Relaxed structures from a DFT study of Y on In's site in In2O3 (Ia-3)

They can include metastable forms and reference structures, such as a clean host or a free molecule. Learned potentials proposed many of the starting structures, and made any amorphous part.

A periodic cell (In63O96Y, charge +1, net moment 1 μB), relaxed in HSE06:
160
Lattice="-10.1395 0 10.1395 -10.1395 0 -10.1395 0 -10.1395 -10.1395" pbc="T T T"
O -8.931 -9.027 -16.762
O -11.691 -8.954 -16.304
In -10.128 -7.604 -15.547
In -7.605 -9.796 -15.209
O -13.65 -8.94 -14.107
O -9.032 -8.573 -14.007
O -11.259 -6.632 -14.023
O -6.279 -9.027 -13.656
In -14.873 -10.131 -12.677
In -9.8 -10.136 -12.671
In -12.675 -7.607 -12.685
In -7.614 -7.604 -12.681
In -10.484 -5.074 -12.674
O -11.339 -9.026 -11.702
O -8.949 -6.185 -11.702
O -4.03 -8.605 -11.389
O -8.573 -8.948 -11.252
O -14.102 -8.566 -11.343
O -6.201 -6.627 -11.341
O -11.707 -6.277 -11.262
O -11.26 -3.517 -11.334
In -10.136 -7.606 -10.481
In -12.675 -9.788 -10.139
Y -2.535 -9.827 -10.139
In -7.6 -5.411 -10.148
In -12.675 -4.747 -10.139
In -15.214 -7.606 -9.798
In -5.107 -7.646 -9.84
In -10.127 -2.571 -9.792
O -3.36 -6.359 -9.212
O -6.645 -8.952 -9.022
O -16.777 -8.948 -9.026
O -13.643 -6.277 -9.016
O -8.558 -3.888 -9.016
O -11.673 -1.266 -8.992
O -11.248 -8.566 -8.936
O -1.04 -8.605 -8.889
O -8.988 -6.64 -8.943
O -14.089 -3.517 -8.945
O -14.011 -9.026 -8.576
O -3.894 -8.984 -8.551
O -16.4 -6.185 -8.576
O -6.181 -6.194 -8.592
O -11.327 -4.007 -8.57
O -8.929 -1.125 -8.572
In -15.55 -10.136 -7.608
In -10.477 -10.131 -7.601
In -17.735 -7.604 -7.598
In -12.675 -7.607 -7.594
In -7.595 -7.609 -7.6
In -2.491 -7.635 -7.588
In -14.866 -5.074 -7.604
In -9.787 -5.084 -7.594
In -4.752 -5.035 -7.571
In -12.658 -2.573 -7.592
In -7.606 -2.53 -7.602
In -10.448 -0.036 -7.569
O -8.94 -9.02 -6.628
O -11.325 -6.192 -6.588
O -1.193 -6.184 -6.646
O -16.403 -3.953 -6.637
O -6.277 -3.948 -6.628
O -14.007 -1.12 -6.649
O -16.318 -8.573 -6.271
O -6.18 -8.567 -6.266
O -14.091 -6.633 -6.255
O -3.95 -6.621 -6.343
O -9.025 -3.505 -6.263
O -11.699 -8.94 -6.171
O -18.713 -6.262 -6.183
O -8.562 -6.268 -6.183
O -13.645 -3.879 -6.175
O -3.507 -3.869 -6.183
O -11.256 -1.574 -6.249
O -6.634 -1.192 -6.186
In -10.14 -7.603 -5.396
In -15.211 -2.533 -5.418
In -5.079 -2.523 -5.411
In -7.605 -9.795 -5.069
In -12.685 -5.411 -5.057
In -2.525 -5.411 -5.082
In -17.745 -4.722 -5.069
In -7.605 -4.723 -5.069
In -12.681 -0.347 -5.071
In -15.221 -7.604 -4.732
In -5.07 -7.603 -4.743
In -10.131 -2.523 -4.728
O -13.659 -8.954 -3.974
O -16.776 -6.262 -3.956
O -6.648 -6.268 -3.956
O -11.703 -3.869 -3.956
O -1.565 -3.879 -3.964
O -8.576 -1.192 -3.953
O -9.03 -8.567 -3.873
O -16.325 -3.499 -3.876
O -6.185 -3.505 -3.876
O -14.102 -1.558 -3.879
O -3.955 -1.574 -3.89
O -11.261 -6.62 -3.796
O -3.885 -6.192 -3.551
O -6.27 -9.02 -3.511
O -14.018 -6.184 -3.493
O -19.086 -3.953 -3.502
O -8.933 -3.948 -3.511
O -11.337 -1.116 -3.499
In -12.719 -7.635 -2.551
In -10.458 -5.035 -2.568
In -12.681 -2.519 -2.552
In -4.762 -0.036 -2.57
In -7.616 -7.609 -2.539
In -15.56 -5.063 -2.54
In -5.423 -5.084 -2.545
In -2.552 -2.573 -2.547
In -17.749 -2.532 -2.537
In -7.605 -2.53 -2.537
O -11.316 -8.984 -1.588
O -3.883 -4.007 -1.569
O -14.015 -3.931 -1.573
O -16.407 -1.11 -1.57
O -6.282 -1.126 -1.566
O -9.029 -6.194 -1.547
O -6.222 -6.641 -1.196
O -11.237 -3.543 -1.208
O -19.169 -1.568 -1.189
O -9.038 -1.573 -1.196
O -8.566 -8.952 -1.117
O -16.772 -3.872 -1.118
O -6.652 -3.888 -1.123
O -3.537 -1.266 -1.147
O -13.642 -1.197 -1.111
O -11.851 -6.359 -0.927
In -15.222 -2.525 -0.352
In -10.103 -7.646 -0.3
In -5.083 -2.571 -0.347
In -7.61 -5.411 0.009
In -12.675 -4.61 0
In -17.74 -0.351 0.002
In -7.61 -0.351 -0.001
In -10.128 -2.525 0.352
O -8.577 -3.872 1.118
O -11.708 -1.196 1.111
O -9.009 -6.627 1.202
O -14.113 -3.543 1.209
O -16.311 -1.573 1.197
O -6.18 -1.568 1.19
O -11.335 -3.931 1.574
O -8.942 -1.111 1.571
In -9.79 -5.063 2.54
In -7.601 -2.532 2.538
In -5.415 -0.002 2.543
In -12.669 -2.519 2.552
O -14.013 -1.116 3.499
O -9.025 -3.499 3.877
O -11.248 -1.558 3.88
O -6.634 -1.189 3.955
In -12.669 -0.347 5.071
In -10.139 -2.533 5.419
O -8.577 -1.189 6.185
O -11.343 -1.12 6.649
In -9.795 -0.002 7.597

A periodic cell (In63O96Y), relaxed in HSE06:
160
Lattice="-10.1395 0 10.1395 -10.1395 0 -10.1395 0 -10.1395 -10.1395" pbc="T T T"
O -8.935 -9.021 -16.764
O -11.7 -8.946 -16.315
In -10.136 -7.601 -15.548
In -7.605 -9.796 -15.209
O -13.644 -8.948 -14.093
O -9.029 -8.572 -14.01
O -11.256 -6.634 -14.013
O -6.276 -9.021 -13.654
In -12.674 -7.607 -12.674
In -7.609 -7.601 -12.675
In -10.485 -5.07 -12.672
O -11.335 -9.026 -11.704
O -8.95 -6.183 -11.705
O -4.016 -8.557 -11.374
O -8.573 -8.944 -11.254
O -14.095 -8.575 -11.334
O -6.199 -6.621 -11.334
O -11.706 -6.27 -11.255
O -11.259 -3.506 -11.333
In -10.141 -7.606 -10.483
In -12.675 -9.797 -10.139
Y -2.535 -9.799 -10.139
In -7.61 -5.41 -10.141
In -12.675 -4.735 -10.139
In -15.209 -7.606 -9.796
In -5.087 -7.59 -9.798
In -10.13 -2.555 -9.788
O -16.777 -8.944 -9.024
O -6.639 -8.944 -9.024
O -13.644 -6.27 -9.023
O -3.499 -6.267 -9.026
O -8.57 -3.878 -9.019
O -11.677 -1.244 -8.99
O -11.255 -8.575 -8.944
O -1.055 -8.557 -8.904
O -9.023 -6.638 -8.945
O -14.091 -3.506 -8.945
O -14.015 -9.026 -8.575
O -16.4 -6.183 -8.573
O -6.267 -6.18 -8.572
O -11.332 -3.986 -8.572
O -8.934 -1.116 -8.567
O -3.894 -8.988 -8.543
In -5.418 -10.132 -7.595
In -17.741 -7.601 -7.603
In -12.675 -7.607 -7.604
In -7.607 -7.605 -7.605
In -2.521 -7.593 -7.59
In -14.864 -5.07 -7.606
In -9.792 -5.079 -7.599
In -4.723 -5.071 -7.605
In -12.659 -2.559 -7.589
In -7.601 -2.536 -7.601
In -10.462 -0.009 -7.58
O -8.947 -9.025 -6.636
O -11.333 -6.191 -6.632
O -1.189 -6.176 -6.628
O -16.401 -3.951 -6.637
O -6.263 -3.957 -6.637
O -14.01 -1.117 -6.642
O -16.321 -8.572 -6.269
O -6.191 -8.569 -6.26
O -14.094 -6.635 -6.266
O -3.953 -6.632 -6.261
O -9.024 -3.505 -6.262
O -11.706 -8.948 -6.185
O -18.71 -6.261 -6.183
O -8.572 -6.266 -6.183
O -13.643 -3.878 -6.181
O -3.502 -3.876 -6.186
O -11.251 -1.569 -6.248
O -6.635 -1.194 -6.184
In -10.142 -7.607 -5.413
In -15.209 -2.532 -5.415
In -5.072 -2.538 -5.421
In -7.605 -9.793 -5.069
In -12.673 -5.414 -5.071
In -2.537 -5.414 -5.067
In -17.745 -4.72 -5.069
In -7.605 -4.726 -5.069
In -12.674 -0.346 -5.067
In -15.214 -7.601 -4.73
In -5.069 -7.607 -4.726
In -10.138 -2.538 -4.718
O -13.649 -8.946 -3.963
O -16.779 -6.261 -3.955
O -6.638 -6.266 -3.956
O -11.708 -3.876 -3.952
O -1.568 -3.878 -3.958
O -8.576 -1.194 -3.955
O -9.02 -8.569 -3.879
O -11.257 -6.632 -3.877
O -16.329 -3.498 -3.877
O -6.186 -3.505 -3.877
O -14.096 -1.567 -3.876
O -3.959 -1.569 -3.891
O -6.264 -9.025 -3.503
O -14.022 -6.176 -3.511
O -3.877 -6.192 -3.507
O -19.088 -3.951 -3.502
O -8.947 -3.957 -3.502
O -11.336 -1.117 -3.496
In -4.748 -0.009 -2.558
In -9.793 -10.132 -2.543
In -12.689 -7.592 -2.548
In -7.603 -7.605 -2.534
In -15.559 -5.064 -2.537
In -10.487 -5.071 -2.533
In -5.418 -5.079 -2.539
In -2.551 -2.559 -2.549
In -17.749 -2.53 -2.532
In -12.676 -2.536 -2.533
In -7.609 -2.536 -2.537
In -14.867 -0.001 -2.534
In -9.797 0 -2.533
O -11.317 -8.988 -1.595
O -8.943 -6.18 -1.567
O -14.018 -3.955 -1.566
O -3.878 -3.986 -1.567
O -16.407 -1.113 -1.565
O -6.276 -1.116 -1.571
O -6.187 -6.638 -1.193
O -11.256 -3.505 -1.193
O -19.172 -1.562 -1.19
O -9.028 -1.566 -1.194
O -8.571 -8.944 -1.115
O -11.711 -6.267 -1.113
O -16.78 -3.868 -1.115
O -6.641 -3.878 -1.12
O -13.645 -1.195 -1.114
O -3.533 -1.245 -1.148
In -5.08 -2.555 -0.35
In -10.123 -7.59 -0.34
In -15.211 -2.534 -0.343
In -7.601 -5.41 0.003
In -12.675 -4.725 0
In -17.745 -0.343 0.002
In -7.604 -0.343 -0.001
In -10.139 -2.534 0.344
O -8.569 -3.868 1.116
O -11.705 -1.195 1.115
O -9.011 -6.621 1.196
O -14.094 -3.505 1.194
O -16.322 -1.566 1.195
O -6.178 -1.562 1.191
O -11.331 -3.955 1.567
O -8.943 -1.113 1.566
In -9.791 -5.064 2.537
In -12.673 -2.536 2.534
In -7.601 -2.53 2.533
In -15.552 0 2.534
In -10.483 -0.001 2.535
O -14.014 -1.117 3.497
O -9.021 -3.498 3.877
O -11.254 -1.567 3.876
O -6.635 -1.19 3.955
In -12.675 -0.346 5.067
In -10.141 -2.532 5.416
O -8.575 -1.19 6.185
O -11.34 -1.117 6.643

A periodic cell (In63O96Y, charge +1, net moment 1 μB), relaxed in DD-r2SCAN (23.2% exact exchange):
160
Lattice="-10.079 0 10.079 -10.079 0 -10.079 0 -10.079 -10.079" pbc="T T T"
O -8.876 -8.975 -16.665
O -11.612 -8.911 -16.189
In -10.062 -7.556 -15.452
In -7.56 -9.738 -15.116
O -13.568 -8.884 -14.03
O -8.98 -8.524 -13.923
O -11.186 -6.593 -13.938
O -6.242 -8.974 -13.573
In -14.785 -10.072 -12.597
In -9.74 -10.078 -12.596
In -12.596 -7.563 -12.61
In -7.572 -7.557 -12.61
In -10.42 -5.042 -12.599
O -11.27 -8.976 -11.635
O -8.895 -6.144 -11.632
O -14.014 -8.519 -11.279
O -4.006 -8.539 -11.32
O -6.168 -6.59 -11.277
O -11.189 -3.493 -11.27
O -8.517 -8.89 -11.184
O -11.636 -6.243 -11.193
In -10.072 -7.562 -10.418
Y -2.517 -9.768 -10.079
In -12.596 -9.733 -10.079
In -7.554 -5.377 -10.089
In -12.598 -4.718 -10.08
In -5.122 -7.642 -9.793
In -15.118 -7.561 -9.741
In -10.063 -2.556 -9.736
O -3.351 -6.342 -9.176
O -16.673 -8.895 -8.975
O -6.626 -8.908 -8.959
O -13.561 -6.241 -8.969
O -8.501 -3.862 -8.961
O -11.173 -8.518 -8.884
O -8.924 -6.601 -8.889
O -14.006 -3.493 -8.89
O -11.596 -1.256 -8.934
O -1.045 -8.53 -8.829
O -13.923 -8.976 -8.526
O -3.886 -8.926 -8.492
O -6.119 -6.162 -8.543
O -16.305 -6.147 -8.525
O -11.258 -3.982 -8.524
O -8.872 -1.114 -8.522
In -15.455 -10.075 -7.562
In -10.418 -10.075 -7.553
In -17.631 -7.56 -7.558
In -12.597 -7.562 -7.554
In -9.728 -5.054 -7.55
In -14.777 -5.045 -7.56
In -7.552 -7.564 -7.545
In -2.482 -7.623 -7.504
In -4.756 -4.982 -7.489
In -12.579 -2.56 -7.544
In -7.571 -2.508 -7.548
In -10.384 -0.036 -7.524
O -8.886 -8.973 -6.587
O -11.258 -6.155 -6.573
O -1.196 -6.151 -6.607
O -16.307 -3.935 -6.597
O -6.264 -3.919 -6.57
O -13.92 -1.112 -6.608
O -3.935 -6.577 -6.32
O -16.219 -8.521 -6.235
O -6.14 -8.517 -6.228
O -14.008 -6.596 -6.224
O -8.983 -3.486 -6.222
O -11.185 -1.57 -6.21
O -11.633 -8.89 -6.139
O -18.603 -6.228 -6.145
O -8.509 -6.233 -6.144
O -13.563 -3.855 -6.137
O -3.499 -3.84 -6.129
O -6.598 -1.183 -6.144
In -10.081 -7.562 -5.368
In -15.12 -2.522 -5.384
In -5.059 -2.498 -5.364
In -2.507 -5.376 -5.051
In -7.561 -9.738 -5.033
In -12.601 -5.382 -5.034
In -17.64 -4.695 -5.04
In -7.58 -4.697 -5.018
In -12.605 -0.354 -5.034
In -15.124 -7.559 -4.703
In -5.041 -7.559 -4.712
In -10.08 -2.521 -4.687
O -13.57 -8.893 -3.943
O -16.678 -6.227 -3.937
O -6.602 -6.233 -3.937
O -11.643 -3.852 -3.925
O -1.554 -3.853 -3.945
O -16.226 -3.478 -3.851
O -3.932 -1.561 -3.862
O -14.025 -1.549 -3.851
O -8.526 -1.191 -3.931
O -8.973 -8.517 -3.848
O -11.189 -6.59 -3.814
O -6.152 -3.483 -3.844
O -6.232 -8.97 -3.486
O -3.855 -6.152 -3.536
O -13.935 -6.14 -3.477
O -18.969 -3.933 -3.48
O -8.896 -3.936 -3.472
O -11.273 -1.104 -3.476
In -4.729 -0.03 -2.554
In -9.736 -10.076 -2.523
In -12.627 -7.561 -2.528
In -7.565 -7.563 -2.517
In -5.386 -5.055 -2.529
In -15.465 -5.033 -2.528
In -10.423 -5.037 -2.522
In -2.534 -2.555 -2.533
In -17.643 -2.517 -2.521
In -12.606 -2.501 -2.535
In -7.567 -2.521 -2.515
O -11.251 -8.926 -1.581
O -3.853 -3.984 -1.563
O -13.931 -3.91 -1.565
O -16.312 -1.105 -1.556
O -6.244 -1.113 -1.557
O -8.926 -6.149 -1.547
O -6.16 -6.602 -1.193
O -11.162 -3.473 -1.206
O -19.057 -1.559 -1.184
O -8.983 -1.557 -1.187
O -8.522 -8.893 -1.101
O -6.607 -3.861 -1.11
O -16.672 -3.849 -1.109
O -3.518 -1.259 -1.14
O -13.565 -1.194 -1.094
O -11.714 -6.255 -1.009
In -10.063 -7.564 -0.316
In -5.053 -2.555 -0.345
In -15.129 -2.518 -0.342
In -7.56 -5.381 0.004
In -12.569 -4.585 -0.035
In -7.57 -0.356 -0.003
In -17.634 -0.345 0.001
In -10.068 -2.506 0.353
O -8.526 -3.847 1.107
O -11.645 -1.196 1.11
O -8.962 -6.587 1.195
O -14.026 -3.565 1.201
O -16.208 -1.572 1.198
O -6.142 -1.56 1.187
O -11.274 -3.922 1.562
O -8.89 -1.104 1.566
In -9.734 -5.038 2.521
In -12.598 -2.514 2.537
In -7.557 -2.522 2.523
In -5.388 -0.012 2.536
O -13.931 -1.112 3.478
O -8.977 -3.482 3.85
O -11.184 -1.556 3.857
O -6.597 -1.188 3.939
In -12.594 -0.341 5.043
In -10.077 -2.516 5.387
O -8.525 -1.186 6.148
O -11.275 -1.109 6.612

A periodic cell (In63O96Y), relaxed in DD-r2SCAN (23.2% exact exchange):
160
Lattice="-10.079 0 10.079 -10.079 0 -10.079 0 -10.079 -10.079" pbc="T T T"
O -8.879 -8.969 -16.664
O -11.631 -8.89 -16.214
In -10.075 -7.555 -15.454
In -7.56 -9.738 -15.118
O -13.563 -8.892 -14.012
O -8.978 -8.52 -13.924
O -11.186 -6.595 -13.926
O -6.241 -8.969 -13.572
In -12.599 -7.561 -12.598
In -7.564 -7.556 -12.599
In -10.422 -5.04 -12.596
O -11.27 -8.975 -11.634
O -8.895 -6.143 -11.635
O -14.014 -8.523 -11.268
O -3.998 -8.503 -11.311
O -6.16 -6.581 -11.268
O -11.189 -3.484 -11.268
O -8.522 -8.888 -11.184
O -11.636 -6.234 -11.185
In -10.081 -7.56 -10.419
In -12.599 -9.738 -10.078
Y -2.52 -9.741 -10.078
In -7.564 -5.377 -10.08
In -12.599 -4.707 -10.078
In -15.118 -7.56 -9.738
In -5.057 -7.544 -9.739
In -10.068 -2.541 -9.731
O -16.677 -8.888 -8.973
O -6.601 -8.888 -8.972
O -13.562 -6.234 -8.972
O -3.478 -6.23 -8.975
O -8.518 -3.853 -8.967
O -11.185 -8.523 -8.888
O -8.973 -6.599 -8.89
O -14.01 -3.484 -8.889
O -11.604 -1.241 -8.936
O -1.042 -8.503 -8.846
O -13.929 -8.975 -8.523
O -3.873 -8.931 -8.486
O -16.304 -6.143 -8.522
O -6.232 -6.139 -8.519
O -11.267 -3.966 -8.52
O -8.878 -1.107 -8.516
In -17.635 -7.556 -7.558
In -12.6 -7.561 -7.559
In -7.562 -7.559 -7.559
In -14.777 -5.04 -7.56
In -9.735 -5.048 -7.554
In -4.696 -5.04 -7.56
In -7.555 -2.52 -7.556
In -5.386 -10.071 -7.549
In -2.506 -7.546 -7.544
In -12.584 -2.545 -7.542
In -10.398 -0.01 -7.533
O -8.892 -8.974 -6.597
O -11.268 -6.151 -6.593
O -1.183 -6.135 -6.588
O -16.306 -3.93 -6.598
O -6.228 -3.936 -6.597
O -13.925 -1.108 -6.603
O -16.221 -8.52 -6.233
O -6.152 -8.517 -6.224
O -14.013 -6.595 -6.23
O -3.933 -6.592 -6.225
O -8.973 -3.484 -6.227
O -11.182 -1.56 -6.211
O -11.636 -8.892 -6.145
O -18.598 -6.225 -6.144
O -8.521 -6.231 -6.143
O -13.562 -3.853 -6.14
O -3.481 -3.85 -6.146
O -6.595 -1.189 -6.144
In -10.081 -7.561 -5.38
In -15.118 -2.517 -5.382
In -5.042 -2.523 -5.388
In -7.56 -9.734 -5.039
In -12.597 -5.381 -5.041
In -2.522 -5.381 -5.037
In -17.639 -4.692 -5.039
In -7.56 -4.698 -5.039
In -12.599 -0.342 -5.036
In -15.124 -7.555 -4.702
In -5.038 -7.561 -4.698
In -10.078 -2.523 -4.69
O -13.568 -8.89 -3.942
O -8.968 -8.517 -3.854
O -11.187 -6.592 -3.852
O -16.679 -6.225 -3.934
O -6.599 -6.231 -3.935
O -11.639 -3.85 -3.931
O -1.558 -3.853 -3.938
O -16.228 -3.476 -3.851
O -6.146 -3.484 -3.851
O -14.015 -1.558 -3.85
O -3.938 -1.56 -3.866
O -8.524 -1.189 -3.934
O -6.228 -8.974 -3.481
O -3.852 -6.151 -3.485
O -13.936 -6.135 -3.49
O -18.972 -3.93 -3.48
O -8.891 -3.936 -3.481
O -11.271 -1.107 -3.474
In -9.733 -10.071 -2.529
In -7.558 -7.559 -2.519
In -12.614 -7.546 -2.534
In -15.466 -5.033 -2.521
In -10.424 -5.04 -2.518
In -5.385 -5.048 -2.524
In -17.643 -2.515 -2.517
In -12.601 -2.52 -2.518
In -7.564 -2.52 -2.522
In -2.536 -2.545 -2.535
In -14.779 0 -2.518
In -9.74 0.001 -2.518
In -4.722 -0.01 -2.544
O -11.247 -8.931 -1.592
O -8.888 -6.139 -1.558
O -3.853 -3.966 -1.558
O -13.933 -3.934 -1.557
O -16.311 -1.103 -1.556
O -6.242 -1.107 -1.562
O -6.147 -6.599 -1.188
O -11.186 -3.483 -1.188
O -19.06 -1.553 -1.185
O -8.977 -1.557 -1.189
O -8.519 -8.888 -1.105
O -11.642 -6.23 -1.103
O -6.602 -3.853 -1.111
O -16.681 -3.843 -1.105
O -13.564 -1.19 -1.104
O -3.515 -1.242 -1.142
In -10.063 -7.543 -0.338
In -15.12 -2.519 -0.34
In -5.051 -2.541 -0.347
In -7.555 -5.377 0.003
In -12.599 -4.696 0.001
In -17.639 -0.34 0.002
In -7.56 -0.34 -0.001
In -10.079 -2.519 0.341
O -8.518 -3.843 1.106
O -11.635 -1.19 1.106
O -8.96 -6.581 1.19
O -14.013 -3.483 1.189
O -16.222 -1.557 1.19
O -6.139 -1.553 1.186
O -11.266 -3.933 1.558
O -8.888 -1.103 1.557
In -9.733 -5.033 2.522
In -12.598 -2.52 2.519
In -7.556 -2.515 2.518
In -15.459 0.001 2.519
In -10.42 0 2.52
O -13.928 -1.107 3.476
O -8.97 -3.476 3.852
O -11.184 -1.558 3.851
O -6.596 -1.186 3.935
In -12.6 -0.342 5.037
In -10.08 -2.517 5.383
O -8.524 -1.186 6.145
O -11.274 -1.108 6.604

A periodic cell (In63O96Y), relaxed in r2SCAN:
160
Lattice="-10.1569 0 10.1569 -10.1569 0 -10.1569 0 -10.1569 -10.1569" pbc="T T T"
O -8.949 -9.037 -16.794
O -11.722 -8.96 -16.342
In -10.153 -7.613 -15.575
In -7.618 -9.812 -15.235
O -13.666 -8.962 -14.119
O -9.046 -8.585 -14.033
O -11.274 -6.647 -14.036
O -6.287 -9.037 -13.676
In -12.696 -7.62 -12.696
In -7.622 -7.614 -12.697
In -10.504 -5.078 -12.694
O -11.356 -9.043 -11.725
O -8.965 -6.192 -11.726
O -14.121 -8.587 -11.354
O -4.026 -8.569 -11.396
O -6.209 -6.633 -11.354
O -11.278 -3.509 -11.353
O -8.586 -8.958 -11.272
O -11.728 -6.281 -11.273
In -10.158 -7.619 -10.501
In -12.697 -9.813 -10.156
Y -2.54 -9.816 -10.156
In -7.623 -5.419 -10.159
In -12.697 -4.742 -10.156
In -15.235 -7.619 -9.812
In -5.096 -7.602 -9.816
In -10.148 -2.56 -9.805
O -16.807 -8.958 -9.041
O -6.652 -8.958 -9.04
O -11.273 -8.587 -8.959
O -9.04 -6.651 -8.96
O -13.666 -6.281 -9.04
O -3.503 -6.278 -9.043
O -8.582 -3.884 -9.034
O -14.116 -3.509 -8.96
O -11.7 -1.247 -9.006
O -1.053 -8.569 -8.917
O -14.038 -9.043 -8.588
O -3.899 -9.003 -8.556
O -16.429 -6.192 -8.586
O -6.279 -6.189 -8.585
O -11.352 -3.994 -8.585
O -8.95 -1.117 -8.581
In -5.427 -10.149 -7.608
In -17.771 -7.614 -7.616
In -12.697 -7.62 -7.617
In -7.62 -7.618 -7.618
In -2.525 -7.605 -7.604
In -14.89 -5.078 -7.619
In -9.809 -5.087 -7.612
In -4.731 -5.079 -7.618
In -12.68 -2.564 -7.602
In -7.614 -2.54 -7.614
In -10.48 -0.009 -7.592
O -14.033 -1.117 -6.655
O -8.961 -9.041 -6.649
O -11.354 -6.2 -6.645
O -1.191 -6.184 -6.64
O -16.43 -3.959 -6.65
O -6.275 -3.965 -6.65
O -16.348 -8.585 -6.28
O -6.2 -8.582 -6.271
O -14.12 -6.647 -6.277
O -3.961 -6.645 -6.273
O -9.041 -3.509 -6.273
O -11.27 -1.573 -6.259
O -11.727 -8.962 -6.194
O -18.741 -6.272 -6.193
O -8.586 -6.278 -6.192
O -13.665 -3.884 -6.189
O -3.507 -3.882 -6.196
O -6.648 -1.196 -6.193
In -10.159 -7.619 -5.422
In -15.235 -2.536 -5.425
In -5.081 -2.542 -5.431
In -7.618 -9.809 -5.078
In -12.695 -5.424 -5.08
In -2.542 -5.424 -5.076
In -17.775 -4.727 -5.078
In -7.618 -4.734 -5.078
In -12.696 -0.346 -5.075
In -15.24 -7.613 -4.738
In -5.077 -7.619 -4.734
In -10.156 -2.542 -4.725
O -13.671 -8.96 -3.971
O -16.81 -6.272 -3.963
O -6.651 -6.278 -3.964
O -11.73 -3.882 -3.96
O -1.571 -3.883 -3.966
O -8.589 -1.196 -3.963
O -9.037 -8.582 -3.884
O -11.276 -6.645 -3.883
O -16.356 -3.501 -3.882
O -6.195 -3.509 -3.882
O -14.121 -1.571 -3.881
O -3.967 -1.573 -3.897
O -6.275 -9.041 -3.507
O -14.046 -6.184 -3.516
O -3.883 -6.2 -3.511
O -19.121 -3.959 -3.506
O -8.962 -3.965 -3.506
O -11.356 -1.117 -3.5
In -12.712 -7.605 -2.552
In -2.556 -2.564 -2.554
In -4.757 -0.009 -2.563
In -9.81 -10.149 -2.548
In -7.617 -7.618 -2.538
In -15.587 -5.072 -2.541
In -10.505 -5.079 -2.538
In -5.428 -5.087 -2.544
In -17.78 -2.534 -2.536
In -12.698 -2.54 -2.537
In -7.622 -2.54 -2.542
In -14.892 0 -2.538
In -9.814 0.001 -2.537
O -11.337 -9.003 -1.599
O -8.958 -6.189 -1.571
O -14.042 -3.962 -1.57
O -3.885 -3.994 -1.571
O -16.436 -1.113 -1.569
O -6.287 -1.117 -1.575
O -6.197 -6.651 -1.196
O -11.274 -3.509 -1.196
O -19.207 -1.566 -1.193
O -9.044 -1.57 -1.197
O -8.585 -8.958 -1.115
O -11.733 -6.278 -1.113
O -16.811 -3.873 -1.115
O -6.654 -3.884 -1.121
O -13.667 -1.198 -1.114
O -3.537 -1.247 -1.149
In -5.089 -2.559 -0.351
In -10.141 -7.602 -0.34
In -15.237 -2.538 -0.344
In -7.614 -5.419 0.003
In -12.697 -4.732 0.001
In -17.776 -0.344 0.002
In -7.617 -0.344 -0.001
In -10.156 -2.538 0.345
O -8.582 -3.873 1.116
O -11.726 -1.198 1.116
O -9.027 -6.633 1.199
O -14.12 -3.509 1.197
O -16.349 -1.57 1.198
O -6.187 -1.566 1.194
O -11.352 -3.962 1.571
O -8.958 -1.113 1.57
In -9.807 -5.072 2.542
In -12.695 -2.539 2.538
In -7.614 -2.534 2.538
In -15.58 0.001 2.538
In -10.501 0 2.539
O -14.037 -1.117 3.501
O -9.038 -3.501 3.883
O -11.272 -1.571 3.882
O -6.648 -1.193 3.963
In -12.697 -0.346 5.076
In -10.159 -2.536 5.426
O -8.589 -1.193 6.195
O -11.361 -1.117 6.656
